Relaxed structures: Ta on ZnTe(001)

The contact is strained to fit the semiconductor's face, in one or more orientations, and the learned potential PET-MAD chose the terminations. DFT then relaxed each cell, with the semiconductor's middle held.

A periodic cell with two interfaces (Ta64Te47Zn39), relaxed in r2SCAN:
150
Lattice="4.3237 8.6474 0 -8.6474 4.3237 0 2.0831 3.0712 38.8463" pbc="T T T"
Zn -2.162 2.162 0.764
Zn -6.486 6.486 0.764
Zn -2.162 6.486 0.764
Zn 2.162 6.486 0.764
Zn -2.162 10.809 0.764
Te -6.486 4.324 2.293
Te -2.162 4.324 2.293
Te 2.162 4.324 2.293
Te -2.162 8.647 2.293
Te 2.162 8.647 2.293
Zn -4.324 4.324 3.822
Zn 0 4.324 3.822
Zn -4.324 8.647 3.822
Zn 0 8.647 3.822
Zn 4.324 8.647 3.822
Te 0 2.162 5.35
Te -4.324 6.486 5.35
Te 0 6.486 5.35
Te -4.324 10.809 5.35
Te 0 10.809 5.35
Zn -2.16 2.101 6.831
Zn 2.182 6.511 6.829
Zn -6.49 6.457 6.888
Zn -2.166 6.52 6.943
Zn -2.17 10.778 6.971
Te -2.437 4.268 8.343
Te 2.029 8.627 8.383
Te -6.225 8.676 8.354
Te -6.329 4.314 8.499
Te -2.116 8.68 8.552
Zn -0.009 4.346 8.733
Zn 4.306 8.586 9.55
Zn -2.083 9.513 11.032
Te 0.369 2.335 11.511
Te -4.155 4.48 11.616
Te -0.78 5.739 11.558
Te 2.598 6.69 11.581
Te -4.885 7.823 11.597
Te 1.263 9.893 11.573
Zn -2.869 12.061 11.69
Ta -1.845 3.461 13.042
Ta 3.581 8.873 13.043
Ta 1.439 4.535 13.09
Ta -3.892 9.953 13.126
Ta -0.812 10.965 13.142
Ta -6.147 5.676 13.164
Ta -2.88 6.675 13.169
Ta 0.35 7.762 13.159
Ta 0.331 2.382 14.611
Ta -3.98 4.521 14.645
Ta -0.719 5.597 14.636
Ta 2.534 6.7 14.626
Ta -5.04 7.793 14.647
Ta -1.806 8.839 14.616
Ta 1.426 9.94 14.623
Ta -2.9 12.128 14.599
Ta -1.81 3.447 16.187
Ta 1.438 4.538 16.221
Ta -6.139 5.624 16.229
Ta -2.875 6.692 16.217
Ta 0.364 7.78 16.211
Ta 3.595 8.863 16.2
Ta -3.955 9.951 16.209
Ta -0.734 11.009 16.218
Ta 0.353 2.38 17.799
Ta -3.961 4.539 17.809
Ta -0.722 5.611 17.824
Ta 2.524 6.706 17.799
Ta -5.049 7.783 17.804
Ta -1.8 8.861 17.827
Ta 1.439 9.944 17.806
Ta -2.891 12.108 17.804
Ta 1.441 4.53 19.345
Ta -6.138 5.632 19.341
Ta -1.804 3.457 19.367
Ta -2.889 6.699 19.363
Ta 0.364 7.78 19.367
Ta 3.597 8.866 19.357
Ta -3.971 9.944 19.354
Ta -0.725 11.029 19.359
Ta -3.976 4.55 20.946
Ta -0.714 5.61 20.934
Ta -1.797 8.875 20.943
Ta 1.424 9.94 20.95
Ta -2.892 12.117 20.945
Ta 0.359 2.378 20.963
Ta 2.531 6.694 20.956
Ta -5.049 7.786 20.974
Ta -1.816 3.432 22.534
Ta 1.457 4.523 22.546
Ta -6.132 5.641 22.546
Ta -2.873 6.729 22.54
Ta 0.368 7.77 22.548
Ta 3.575 8.884 22.543
Ta -3.939 9.939 22.541
Ta -0.728 11.049 22.529
Ta -3.96 4.604 24.003
Ta -0.722 5.55 23.989
Ta 2.576 6.672 24.016
Ta -1.76 8.883 24.035
Ta -2.925 12.167 24.013
Ta 0.373 2.396 24.116
Ta -5.039 7.78 24.12
Ta 1.384 9.933 24.063
Zn 0.372 7.689 25.336
Zn -0.754 11.096 25.297
Te 1.418 4.652 25.639
Te -2.712 6.75 25.591
Te 3.451 8.842 25.609
Te -3.814 9.997 25.597
Te 2.375 12.072 25.589
Te -1.766 14.165 25.687
Zn -0.128 9.471 27.112
Zn -0.315 13.94 28.108
Zn 4.197 9.498 28.384
Te -0.043 7.34 28.672
Te -0.053 3.276 28.901
Te -4.436 7.646 28.917
Te -0.096 11.546 28.901
Te -4.385 11.423 28.998
Zn -2.186 7.412 30.307
Zn 2.007 7.417 30.38
Zn -6.56 7.424 30.491
Zn -2.285 11.665 30.547
Zn 2.173 11.717 30.488
Te -2.24 5.273 31.925
Te 2.062 5.276 31.98
Te -2.22 9.489 31.989
Te 2.077 9.545 31.963
Te -2.232 13.878 31.97
Zn -0.079 5.233 33.496
Zn -4.402 9.557 33.496
Zn -0.079 9.557 33.496
Zn 4.245 9.557 33.496
Zn -0.079 13.881 33.496
Te -4.402 7.395 35.025
Te -0.079 7.395 35.025
Te -4.402 11.719 35.025
Te -0.079 11.719 35.025
Te 4.245 11.719 35.025
Zn -6.564 7.395 36.553
Zn -2.241 7.395 36.553
Zn 2.083 7.395 36.553
Zn -2.241 11.719 36.553
Zn 2.083 11.719 36.553
Te -2.241 5.233 38.082
Te 2.083 5.233 38.082
Te -2.241 9.557 38.082
Te 2.083 9.557 38.082
Te -2.241 13.881 38.082

A periodic cell with two interfaces (Ta72Te47Zn40), relaxed in r2SCAN:
159
Lattice="4.3237 8.6474 0 -8.6474 4.3237 0 1.973 3.6625 40.5117" pbc="T T T"
Zn -2.162 2.162 0.764
Zn -6.486 6.486 0.764
Zn -2.162 6.486 0.764
Zn 2.162 6.486 0.764
Zn -2.162 10.809 0.764
Te -6.486 4.324 2.293
Te -2.162 4.324 2.293
Te 2.162 4.324 2.293
Te -2.162 8.647 2.293
Te 2.162 8.647 2.293
Zn -4.324 4.324 3.822
Zn 0 4.324 3.822
Zn -4.324 8.647 3.822
Zn 0 8.647 3.822
Zn 4.324 8.647 3.822
Te 0 2.162 5.35
Te -4.324 6.486 5.35
Te 0 6.486 5.35
Te -4.324 10.809 5.35
Te 0 10.809 5.35
Zn -2.146 2.151 6.808
Zn 2.152 6.617 6.793
Zn -6.484 6.437 6.893
Zn -2.133 6.43 6.923
Zn -2.129 10.816 6.958
Te -2.398 4.247 8.308
Te 1.946 4.393 8.299
Te 1.933 8.684 8.313
Te -6.328 4.323 8.601
Te -2.079 8.684 8.625
Zn 4.21 8.565 9.395
Zn -4.474 8.863 9.512
Zn -0.242 3.987 9.693
Te -0.105 1.787 11.399
Zn -5.884 4.441 11.419
Zn -1.863 8.785 11.444
Te -1.454 5.691 11.549
Te -4.758 7.138 11.532
Te -4.37 10.883 11.502
Te 0.771 11.377 11.521
Te 1.07 7.861 11.682
Ta 2.327 10.143 13.608
Ta -3.431 13.024 13.606
Ta -2.749 7.238 13.666
Ta -5.662 8.745 13.719
Ta 0.52 2.996 13.821
Ta -2.401 4.325 13.775
Ta 0.221 5.822 13.781
Ta 2.704 7.273 13.8
Ta -0.318 8.827 13.825
Ta -3.024 10.094 13.797
Ta -0.686 11.654 13.776
Ta -5.319 5.796 13.87
Ta -1.292 6.567 16.034
Ta -4.189 8.003 16.026
Ta 3.744 9.443 15.993
Ta 0.874 10.871 16.035
Ta -0.935 3.696 16.076
Ta -3.826 5.094 16.082
Ta 1.615 5.136 16.065
Ta -6.706 6.581 16.096
Ta 1.224 8.022 16.08
Ta -1.667 9.439 16.106
Ta -4.523 10.888 16.09
Ta -2.064 12.332 16.065
Ta 0.505 2.98 18.37
Ta -2.382 4.386 18.36
Ta -5.263 5.842 18.375
Ta 0.138 5.844 18.398
Ta -2.745 7.275 18.384
Ta 2.664 7.291 18.37
Ta -5.607 8.728 18.414
Ta -0.208 8.728 18.38
Ta -3.097 10.175 18.397
Ta 2.308 10.163 18.364
Ta -0.577 11.621 18.389
Ta -3.466 13.059 18.39
Ta -0.947 3.681 20.718
Ta -3.815 5.141 20.736
Ta -6.703 6.57 20.73
Ta -1.296 6.575 20.746
Ta 1.228 8.002 20.728
Ta -1.666 9.44 20.738
Ta 3.746 9.441 20.749
Ta 0.866 10.88 20.72
Ta -2.036 12.332 20.74
Ta 1.584 5.111 20.763
Ta -4.185 8.026 20.763
Ta -4.546 10.889 20.757
Ta 0.139 5.832 23.036
Ta -2.731 7.318 23.042
Ta -0.177 8.735 23.047
Ta 2.299 10.167 23.028
Ta -0.581 11.627 22.995
Ta -3.469 13.044 23.049
Ta 0.469 2.945 23.081
Ta -2.373 4.421 23.08
Ta -5.264 5.853 23.066
Ta 2.665 7.281 23.122
Ta -5.635 8.716 23.056
Ta -3.118 10.189 23.088
Ta 1.555 5.078 25.341
Ta -1.246 6.616 25.294
Ta -1.568 9.394 25.34
Ta 3.717 9.465 25.329
Ta 0.767 10.97 25.271
Ta -1.9 12.252 25.305
Ta -0.954 3.661 25.437
Ta -3.811 5.191 25.437
Ta -6.771 6.563 25.383
Ta -4.182 8.08 25.358
Ta 1.218 8.051 25.478
Ta -4.572 10.917 25.501
Te 2.106 10.184 27.521
Te -3.328 13.117 27.452
Te -1.861 5.255 27.631
Te -5.061 6.655 27.575
Te -3.037 9.627 27.585
Zn 0.719 3.541 27.675
Te 2.081 6.384 27.711
Zn -0.478 8.093 27.691
Zn -0.218 12.187 27.704
Zn -4.606 10.185 29.891
Zn -0.263 5.808 29.987
Te 4.345 12.012 30.442
Te -0.245 12.196 30.373
Te -0.252 8.254 30.49
Te 4.089 8.227 30.71
Te -4.506 7.829 30.772
Zn 1.896 12.251 31.87
Zn -2.311 12.305 32.028
Zn -6.634 7.953 32.235
Zn -2.363 8.027 32.213
Zn 1.967 8.026 32.171
Te -2.32 5.749 33.567
Te 1.957 10.217 33.625
Te 1.938 5.842 33.653
Te -2.333 10.197 33.668
Te -2.341 14.417 33.678
Zn -0.189 5.824 35.161
Zn -4.513 10.148 35.161
Zn -0.189 10.148 35.161
Zn 4.135 10.148 35.161
Zn -0.189 14.472 35.161
Te -4.513 7.986 36.69
Te -0.189 7.986 36.69
Te -4.513 12.31 36.69
Te -0.189 12.31 36.69
Te 4.135 12.31 36.69
Zn -6.674 7.986 38.219
Zn -2.351 7.986 38.219
Zn 1.973 7.986 38.219
Zn -2.351 12.31 38.219
Zn 1.973 12.31 38.219
Te -2.351 5.824 39.747
Te 1.973 5.824 39.747
Te -2.351 10.148 39.747
Te 1.973 10.148 39.747
Te -2.351 14.472 39.747

A periodic cell with two interfaces (Ta71Te48Zn40), relaxed in r2SCAN:
159
Lattice="4.3237 8.6474 0 -8.6474 4.3237 0 5.6254 1.8048 41.2065" pbc="T T T"
Zn -2.162 2.162 0.764
Zn -6.486 6.486 0.764
Zn -2.162 6.486 0.764
Zn 2.162 6.486 0.764
Zn -2.162 10.809 0.764
Te -6.486 4.324 2.293
Te -2.162 4.324 2.293
Te 2.162 4.324 2.293
Te -2.162 8.647 2.293
Te 2.162 8.647 2.293
Zn -4.324 4.324 3.822
Zn 0 4.324 3.822
Zn -4.324 8.647 3.822
Zn 0 8.647 3.822
Zn 4.324 8.647 3.822
Te 0 2.162 5.35
Te -4.324 6.486 5.35
Te 0 6.486 5.35
Te -4.324 10.809 5.35
Te 0 10.809 5.35
Zn -2.169 10.699 6.793
Zn -2.167 2.144 6.945
Zn -2.162 6.443 6.909
Zn 2.173 6.473 6.911
Zn -6.483 6.657 6.851
Te -6.534 4.338 8.286
Te 1.985 8.599 8.425
Te -1.826 8.666 8.365
Te -2 4.312 8.525
Te 2.003 4.345 8.561
Zn -4.205 8.561 9.088
Zn -4.303 4.161 9.531
Zn 4.234 8.94 9.578
Te -3.258 7.518 11.624
Te 3.301 10.121 11.685
Te -0.548 12.326 12.144
Te 2.056 3.251 12.592
Te -1.034 4.878 12.6
Te 3.763 6.516 12.59
Te 0.501 8.068 12.597
Zn -2.189 9.517 12.77
Ta 1.304 5.669 14.048
Ta -0.215 2.663 14.145
Ta 2.819 8.724 14.13
Ta -5.698 5.48 14.194
Ta -1.734 7.096 14.157
Ta -4.401 8.436 14.188
Ta -0.033 10.331 14.166
Zn -3.049 4.245 14.315
Ta -2.776 11.643 14.306
Ta 0.6 7.883 15.746
Ta 2.05 3.501 15.782
Ta -0.829 4.971 15.779
Ta 3.519 6.429 15.762
Ta -2.249 9.317 15.79
Ta -3.722 6.38 15.938
Ta 4.964 9.311 15.884
Ta 2.052 10.751 15.911
Ta -0.74 12.205 16.069
Ta 1.357 5.707 17.427
Ta -0.081 2.835 17.506
Ta -1.513 7.149 17.468
Ta 2.767 8.525 17.499
Ta -4.452 8.62 17.481
Ta -0.096 9.971 17.545
Ta -3.026 11.433 17.54
Ta -5.876 5.742 17.579
Ta -2.904 4.275 17.659
Ta 2.051 3.557 19.212
Ta -0.783 4.989 19.227
Ta -3.695 6.443 19.239
Ta 3.476 6.399 19.192
Ta 0.62 7.837 19.199
Ta -2.265 9.287 19.212
Ta 4.936 9.307 19.224
Ta 2.069 10.715 19.237
Ta -0.823 12.171 19.243
Ta 2.791 1.398 20.924
Ta -0.101 2.83 20.939
Ta 4.222 4.251 20.925
Ta 1.325 5.689 20.949
Ta -1.524 7.12 20.949
Ta 5.661 7.137 20.883
Ta 2.773 8.57 20.907
Ta -0.084 9.996 20.916
Ta -2.954 4.261 20.955
Ta -2.242 9.251 22.621
Ta 4.928 9.346 22.602
Ta 2.083 10.742 22.645
Ta -0.775 12.198 22.555
Ta 2.041 3.565 22.696
Ta -0.803 4.971 22.732
Ta -3.667 6.424 22.657
Ta 3.461 6.392 22.654
Ta 0.62 7.807 22.691
Ta 5.706 7.159 24.111
Ta 2.792 1.356 24.213
Ta -2.982 4.228 24.301
Ta 4.266 4.268 24.341
Ta 2.792 8.597 24.312
Ta -0.075 10.026 24.263
Ta 1.36 5.68 24.431
Ta -1.559 7.143 24.412
Ta 4.196 11.434 24.413
Ta 3.708 6.561 25.857
Ta 5.094 9.124 25.925
Ta -2.142 9.63 25.944
Ta 2.161 3.346 25.958
Ta 0.693 7.958 25.993
Ta -0.874 12.207 26.021
Ta -0.935 4.909 26.116
Ta -3.867 6.248 26.064
Ta 1.849 10.691 26.164
Zn 4.335 4.343 27.287
Te 1.597 5.672 27.53
Te -1.659 7.374 27.559
Te 4.28 11.198 27.614
Te 5.794 7.332 28.084
Te 1 12.791 28.065
Zn 3.291 2.296 28.469
Te 1.434 9.06 28.543
Zn -0.863 12.439 30.062
Zn -0.47 8.299 30.219
Zn 3.263 8.315 30.342
Te 3.374 1.847 31.085
Te -0.782 5.943 31.128
Te 3.451 5.922 31.153
Te 3.481 10.669 31.292
Te -0.908 10.415 31.596
Zn 1.318 6.102 32.738
Zn -2.887 6.161 32.668
Zn 5.545 10.472 32.822
Zn 5.396 6.138 32.885
Zn 1.446 10.455 32.93
Te 5.603 3.926 34.309
Te 1.319 3.98 34.337
Te 1.312 8.242 34.337
Te 5.619 8.316 34.338
Te 1.298 12.688 34.311
Zn 3.463 3.967 35.856
Zn -0.86 8.29 35.856
Zn 3.463 8.29 35.856
Zn 7.787 8.29 35.856
Zn 3.463 12.614 35.856
Te -0.86 6.129 37.385
Te 3.463 6.129 37.385
Te -0.86 10.452 37.385
Te 3.463 10.452 37.385
Te 7.787 10.452 37.385
Zn -3.022 6.129 38.914
Zn 1.302 6.129 38.914
Zn 5.625 6.129 38.914
Zn 1.302 10.452 38.914
Zn 5.625 10.452 38.914
Te 1.302 3.967 40.442
Te 5.625 3.967 40.442
Te 1.302 8.29 40.442
Te 5.625 8.29 40.442
Te 1.302 12.614 40.442

A periodic cell with two interfaces (Ta90Te56Zn48), relaxed in r2SCAN:
194
Lattice="-8.6474 0 0 -4.3237 -12.9711 0 -4.1521 -0.0889 40.8313" pbc="T T T"
Zn -10.809 -10.809 0.764
Zn -6.486 -10.809 0.764
Zn -10.809 -6.486 0.764
Zn -6.486 -6.486 0.764
Zn -6.486 -2.162 0.764
Zn -2.162 -2.162 0.764
Te -10.809 -12.971 2.293
Te -6.486 -12.971 2.293
Te -10.809 -8.647 2.293
Te -6.486 -8.647 2.293
Te -6.486 -4.324 2.293
Te -2.162 -4.324 2.293
Zn -12.971 -12.971 3.822
Zn -8.647 -12.971 3.822
Zn -8.647 -8.647 3.822
Zn -4.324 -8.647 3.822
Zn -8.647 -4.324 3.822
Zn -4.324 -4.324 3.822
Te -8.647 -10.809 5.35
Te -4.324 -10.809 5.35
Te -8.647 -6.486 5.35
Te -4.324 -6.486 5.35
Te -8.647 -2.162 5.35
Te -4.324 -2.162 5.35
Zn -6.479 -10.745 6.836
Zn -6.484 -6.572 6.846
Zn -10.803 -10.755 6.926
Zn -10.812 -6.578 6.92
Zn -6.496 -2.201 6.875
Zn -2.148 -2.133 6.88
Te -6.072 -12.931 8.264
Te -6.868 -4.37 8.268
Te -6.758 -8.667 8.403
Te -10.903 -12.944 8.607
Te -10.695 -8.654 8.563
Te -10.663 -4.392 8.59
Zn -8.431 -12.881 9.022
Zn -4.49 -4.356 8.968
Zn -4.459 -8.93 9.422
Zn -11.256 -12.731 11.424
Te -5.055 -10.963 11.407
Zn -10.247 -4.6 11.422
Te -8.775 -10.335 11.461
Te -7.569 -6.306 11.473
Te -8.775 -2.084 11.489
Zn -9.881 -7.871 11.64
Te -4.107 -7.251 11.594
Te -4.928 -3.733 11.558
Te -3.585 -0.648 11.605
Ta -7.036 -10.988 13.605
Ta -9.467 -12.612 13.674
Ta -4.852 -9.224 13.717
Ta -8.013 -8.393 13.7
Ta -5.819 -6.635 13.745
Ta -3.443 -4.918 13.669
Ta -6.702 -4.065 13.654
Ta -1.81 -0.625 13.692
Ta -12.501 -11.818 13.77
Ta -10.359 -10.043 13.771
Ta -9.046 -5.808 13.788
Ta -9.814 -3.242 13.827
Ta -4.252 -2.277 13.805
Ta -7.339 -1.426 13.788
Ta -11.239 -7.509 13.904
Ta -10.994 -12.252 16.109
Ta -5.547 -11.396 16.078
Ta -8.713 -10.545 16.055
Ta -11.924 -9.66 16.137
Ta -6.45 -8.803 16.08
Ta -9.594 -7.951 16.145
Ta -4.177 -7.049 16.149
Ta -7.337 -6.207 16.109
Ta -10.523 -5.348 16.144
Ta -5.034 -4.478 16.055
Ta -8.181 -3.624 16.12
Ta -2.683 -2.734 16.143
Ta -5.845 -1.881 16.128
Ta -8.983 -1.003 16.096
Ta -3.511 -0.136 16.053
Ta -9.424 -12.692 18.443
Ta -7.147 -10.963 18.435
Ta -12.617 -11.811 18.453
Ta -10.321 -10.099 18.455
Ta -13.516 -9.226 18.463
Ta -8.017 -8.377 18.471
Ta -11.201 -7.493 18.492
Ta -5.732 -6.632 18.485
Ta -8.893 -5.776 18.482
Ta -12.08 -4.887 18.473
Ta -6.583 -4.041 18.466
Ta -9.745 -3.173 18.498
Ta -4.272 -2.306 18.476
Ta -7.429 -1.444 18.461
Ta -10.597 -0.574 18.455
Ta -11.049 -12.249 20.839
Ta -8.748 -10.528 20.841
Ta -14.221 -11.384 20.856
Ta -11.943 -9.647 20.857
Ta -6.434 -8.792 20.857
Ta -9.608 -7.921 20.865
Ta -12.777 -7.059 20.878
Ta -7.298 -6.198 20.879
Ta -10.462 -5.322 20.908
Ta -4.966 -4.479 20.882
Ta -8.153 -3.595 20.882
Ta -11.325 -2.737 20.884
Ta -5.842 -1.879 20.856
Ta -9.033 -1 20.852
Ta -3.522 -0.143 20.859
Ta -9.442 -12.687 23.166
Ta -12.669 -11.804 23.218
Ta -7.167 -10.953 23.219
Ta -10.375 -10.086 23.16
Ta -8.044 -8.362 23.217
Ta -11.199 -7.475 23.207
Ta -5.703 -6.632 23.223
Ta -6.509 -4.036 23.207
Ta -9.732 -3.167 23.247
Ta -7.448 -1.443 23.176
Ta -13.532 -9.224 23.267
Ta -8.866 -5.742 23.28
Ta -12.018 -4.877 23.328
Ta -4.234 -2.31 23.252
Ta -10.613 -0.573 23.269
Ta -11.011 -12.283 25.454
Ta -8.897 -10.495 25.476
Ta -9.686 -7.924 25.528
Ta -8 -3.611 25.501
Ta -5.882 -1.833 25.489
Ta -11.903 -9.713 25.599
Ta -6.552 -8.792 25.601
Ta -12.769 -7.069 25.564
Ta -7.221 -6.176 25.577
Ta -9.001 -1.012 25.617
Ta -14.282 -11.374 25.676
Ta -4.963 -4.417 25.718
Ta -11.255 -2.706 25.655
Ta -3.581 -0.106 25.653
Ta -10.414 -5.323 25.788
Te -13.434 -8.762 27.727
Te -12.412 -12.129 27.784
Te -7.645 -10.993 27.83
Te -9.363 -3.103 27.811
Te -4.445 -2.047 27.821
Zn -10.253 -9.39 27.877
Te -8.636 -6.853 27.914
Te -12.307 -5.639 27.913
Zn -6.678 -4.653 27.917
Zn -10.585 -0.583 27.861
Zn -10.562 -6.419 29.954
Zn -5.968 -2.119 30.118
Zn -15.114 -10.818 30.311
Te -10.66 -8.872 30.7
Te -6.383 -4.526 30.737
Te -10.563 -0.3 30.806
Te -10.54 -12.746 30.911
Te -6.384 -8.426 30.982
Te -10.653 -4.144 31.034
Zn -12.845 -8.778 32.384
Zn -8.537 -8.746 32.429
Zn -12.791 -4.483 32.444
Zn -8.363 -0.116 32.396
Zn -4.117 -0.134 32.439
Zn -8.503 -4.399 32.459
Te -12.802 -10.918 33.936
Te -8.465 -10.914 33.954
Te -12.796 -6.625 33.956
Te -8.495 -6.576 33.963
Te -12.817 -2.288 33.961
Te -8.447 -2.237 33.97
Zn -14.961 -10.898 35.481
Zn -10.638 -10.898 35.481
Zn -10.638 -6.574 35.481
Zn -6.314 -6.574 35.481
Zn -10.638 -2.251 35.481
Zn -6.314 -2.251 35.481
Te -14.961 -8.736 37.01
Te -10.638 -8.736 37.01
Te -10.638 -4.413 37.01
Te -6.314 -4.413 37.01
Te -10.638 -0.089 37.01
Te -6.314 -0.089 37.01
Zn -12.799 -8.736 38.538
Zn -8.476 -8.736 38.538
Zn -12.799 -4.413 38.538
Zn -8.476 -4.413 38.538
Zn -8.476 -0.089 38.538
Zn -4.152 -0.089 38.538
Te -12.799 -10.898 40.067
Te -8.476 -10.898 40.067
Te -12.799 -6.574 40.067
Te -8.476 -6.574 40.067
Te -12.799 -2.251 40.067
Te -8.476 -2.251 40.067
